Relaxed structures: Al0.125Ga0.875N/In0.375Ga0.625N on In0.125Ga0.875N(10−10)

Each layer is strained to the substrate's lattice, and an alloy is one quasirandom cell.

Bulk Al0.125Ga0.875N, strained in its (10-10) plane (Al0.125Ga0.875N), relaxed in r2SCAN+rVV10:
{"group": "Cm", "cell": {"a": 10.867, "b": 6.454, "c": 10.496, "beta": 90.0}, "sites": [["Al", "2a", 0.1671, 0.5, 0.6264], ["Al", "2a", 0.3333, 0.5, 0.8744], ["Ga", "2a", 0.166, 0, 0.1251], ["Ga", "2a", 0.1661, 0, 0.6249], ["Ga", "2a", 0.1665, 0.5, 0.1238], ["Ga", "2a", 0.3332, 0.5, 0.3758], ["Ga", "2a", 0.3339, 0, 0.3749], ["Ga", "2a", 0.3339, 0, 0.8751], ["Ga", "4b", 0.0839, 0.2504, 0.8738], ["Ga", "4b", 0.084, 0.2513, 0.3761], ["Ga", "4b", 0.4159, 0.2509, 0.6261], ["Ga", "4b", 0.4162, 0.2507, 0.1239], ["N", "2a", 0.1651, 0, 0.9372], ["N", "2a", 0.1653, 0, 0.4372], ["N", "2a", 0.1656, 0.5, 0.4436], ["N", "2a", 0.1689, 0.5, 0.9356], ["N", "2a", 0.3309, 0.5, 0.6912], ["N", "2a", 0.3345, 0.5, 0.1881], ["N", "2a", 0.3346, 0, 0.6878], ["N", "2a", 0.335, 0, 0.1866], ["N", "4b", 0.0847, 0.2508, 0.1876], ["N", "4b", 0.0865, 0.2554, 0.6855], ["N", "4b", 0.4137, 0.256, 0.935], ["N", "4b", 0.4151, 0.2502, 0.4381]]}

A superlattice of the two layers (4 Al, 48 Ga, 12 In and 64 N atoms), relaxed in r2SCAN:
128
Lattice="10.496 0 0 0 6.454 0 0 0 22.6068" pbc="T T T"
N 5.882 1.609 0.837
N 0.65 1.553 0.891
Ga 3.908 1.579 0.885
Ga 9.164 1.619 0.903
Ga 9.215 4.83 0.933
N 0.694 4.891 0.909
Ga 3.875 4.872 0.92
N 5.824 4.844 1.007
Al 1.304 0.005 1.801
Ga 6.526 0.014 1.812
Ga 1.295 3.213 1.765
N 3.256 3.212 1.763
Ga 6.534 3.212 1.795
N 8.513 3.225 1.802
N 8.497 6.451 1.777
N 3.216 0.013 1.862
N 0.65 0 3.582
Al 3.902 0.004 3.627
N 5.821 0.013 3.637
Ga 9.17 0 3.603
N 0.644 3.224 3.612
Ga 3.913 3.222 3.611
N 5.882 3.214 3.634
Ga 9.163 3.224 3.622
Ga 1.304 1.608 4.512
N 3.279 1.581 4.502
Ga 6.529 1.607 4.532
N 8.506 1.606 4.492
Ga 1.306 4.844 4.506
Ga 6.524 4.847 4.511
N 8.504 4.846 4.487
N 3.283 4.872 4.493
Ga 9.179 1.616 6.311
Ga 9.176 4.837 6.309
N 0.666 1.647 6.367
Ga 3.905 1.619 6.358
N 5.877 1.614 6.368
N 0.666 4.805 6.363
Ga 3.906 4.835 6.354
N 5.879 4.84 6.357
N 8.52 0 7.176
Al 1.304 3.227 7.234
N 8.502 3.227 7.176
Ga 6.541 0 7.252
N 3.224 3.228 7.284
Ga 6.534 3.227 7.253
Ga 1.294 6.453 7.254
N 3.258 6.453 7.258
Ga 9.171 0.002 8.998
N 0.662 3.226 9.013
Ga 9.179 3.226 8.988
N 0.657 0 9.118
Ga 3.919 0.001 9.098
N 5.876 0.003 9.092
Al 3.913 3.227 9.063
N 5.818 3.226 9.081
N 8.462 1.614 9.817
N 8.463 4.84 9.811
Ga 1.346 1.647 9.975
Ga 6.508 1.624 9.984
N 3.319 1.666 9.976
Ga 1.345 4.807 9.972
N 3.316 4.789 9.972
Ga 6.51 4.831 9.968
Ga 3.981 1.637 11.84
In 9.144 1.619 11.821
N 0.769 1.739 11.82
N 0.771 4.713 11.817
Ga 3.979 4.82 11.832
N 5.936 4.85 11.84
In 9.148 4.834 11.81
N 5.941 1.61 11.88
N 3.425 0 12.687
Ga 1.439 3.227 12.849
Ga 6.449 3.251 12.849
Ga 6.548 6.435 12.843
N 3.385 3.23 12.869
N 8.348 3.23 12.854
In 1.319 6.452 12.864
N 8.501 6.451 12.998
In 9.252 3.248 14.724
N 5.838 3.341 14.707
In 3.917 6.438 14.746
N 6.002 6.357 14.689
N 0.884 3.228 14.761
Ga 3.903 3.248 14.801
Ga 9.189 6.439 14.814
N 0.679 6.441 14.905
N 8.628 1.541 15.744
Ga 6.538 4.844 15.735
N 8.464 4.912 15.734
Ga 1.363 1.609 15.797
In 6.529 1.631 15.758
N 3.314 1.698 15.841
Ga 1.359 4.836 15.808
N 3.284 4.76 15.857
N 0.752 4.94 17.647
N 0.805 1.513 17.654
Ga 3.949 1.621 17.706
Ga 3.989 4.835 17.68
N 5.951 4.833 17.666
In 9.127 4.854 17.722
N 5.89 1.628 17.787
In 9.185 1.595 17.752
N 3.422 3.242 18.591
Ga 6.439 0.009 18.702
In 1.321 3.237 18.748
Ga 6.542 3.221 18.711
Ga 1.432 6.443 18.661
N 3.377 6.443 18.684
N 8.337 0 18.784
N 8.495 3.225 18.91
Ga 3.884 0.013 20.619
N 5.829 0.1 20.558
N 6.009 3.144 20.557
In 3.918 3.213 20.641
N 0.847 6.448 20.558
In 9.221 0.016 20.664
Ga 9.174 3.212 20.738
N 0.657 3.212 20.787
Ga 1.31 1.575 21.642
Ga 6.546 1.613 21.575
Ga 1.311 4.863 21.642
In 6.55 4.867 21.621
N 3.235 1.507 21.672
N 8.486 1.692 21.711
N 8.655 4.758 21.724
N 3.262 4.944 21.67
